Relaxed crystal structures

Li2CrO2F (P-3m1), relaxed in r2SCAN+U:
{"group": "P-3m1", "cell": {"a": 2.886, "c": 7.089}, "sites": [["Li", "2d", "1/3", "2/3", 0.3398], ["Cr", "1a", 0, 0, 0], ["O", "2d", "1/3", "2/3", 0.8456], ["F", "1b", 0, 0, 0.5]]}

CrBO3 (R-3c), relaxed in r2SCANh:
{"group": "R-3c", "cell": {"a": 4.568, "c": 14.254}, "sites": [["Cr", "6b", 0, 0, 0], ["B", "6a", 0, 0, 0.25], ["O", "18e", 0.3005, 0, 0.25]]}

Cr2(BO3)F3 (P2/c), relaxed in r2SCAN+U:
{"group": "P2/n", "cell": {"a": 5.364, "b": 4.616, "c": 8.014, "beta": 119.58}, "sites": [["Cr", "2a", 0, 0, 0], ["Cr", "2b", 0, 0.5, 0.5], ["B", "2f", 0.75, -0.0027, 0.25], ["O", "2f", 0.75, 0.2948, 0.25], ["O", "4g", 0.7448, 0.8451, 0.3969], ["F", "2e", 0.75, 0.8456, 0.75], ["F", "4g", 0.7591, 0.3379, 0.9231]]}

LiCrGeO4 (Cmcm), relaxed in r2SCAN+U:
{"group": "Cmcm", "cell": {"a": 5.457, "b": 8.486, "c": 6.056}, "sites": [["Cr", "4a", 0, 0, 0], ["Ge", "4c", 0, 0.343, 0.25], ["Li", "4c", 0, 0.6621, 0.25], ["O", "8f", 0, 0.2295, 0.0148], ["O", "8g", 0.2488, 0.4843, 0.25]]}

AlCr3O6 (P2), relaxed in r2SCAN+U:
{"group": "P2", "cell": {"a": 5.303, "b": 4.932, "c": 8.523, "beta": 122.41}, "sites": [["Al", "2e", 0.2981, 0, 0.0969], ["Cr", "2e", 0.2961, 0.4954, 0.6007], ["Cr", "2e", 0.7934, -0.0056, 0.5988], ["Cr", "2e", 0.7955, 0.5013, 0.0979], ["O", "1a", 0, 0.2938, 0], ["O", "2e", 0.0003, 0.8514, 0.1471], ["O", "1b", 0, 0.8002, 0.5], ["O", "2e", -0.0028, 0.3439, 0.6523], ["O", "1d", 0.5, 0.6875, 0.5], ["O", "2e", 0.5054, 0.1425, 0.662], ["O", "1c", 0.5, 0.1837, 0], ["O", "2e", 0.4943, 0.6645, 0.1505]]}
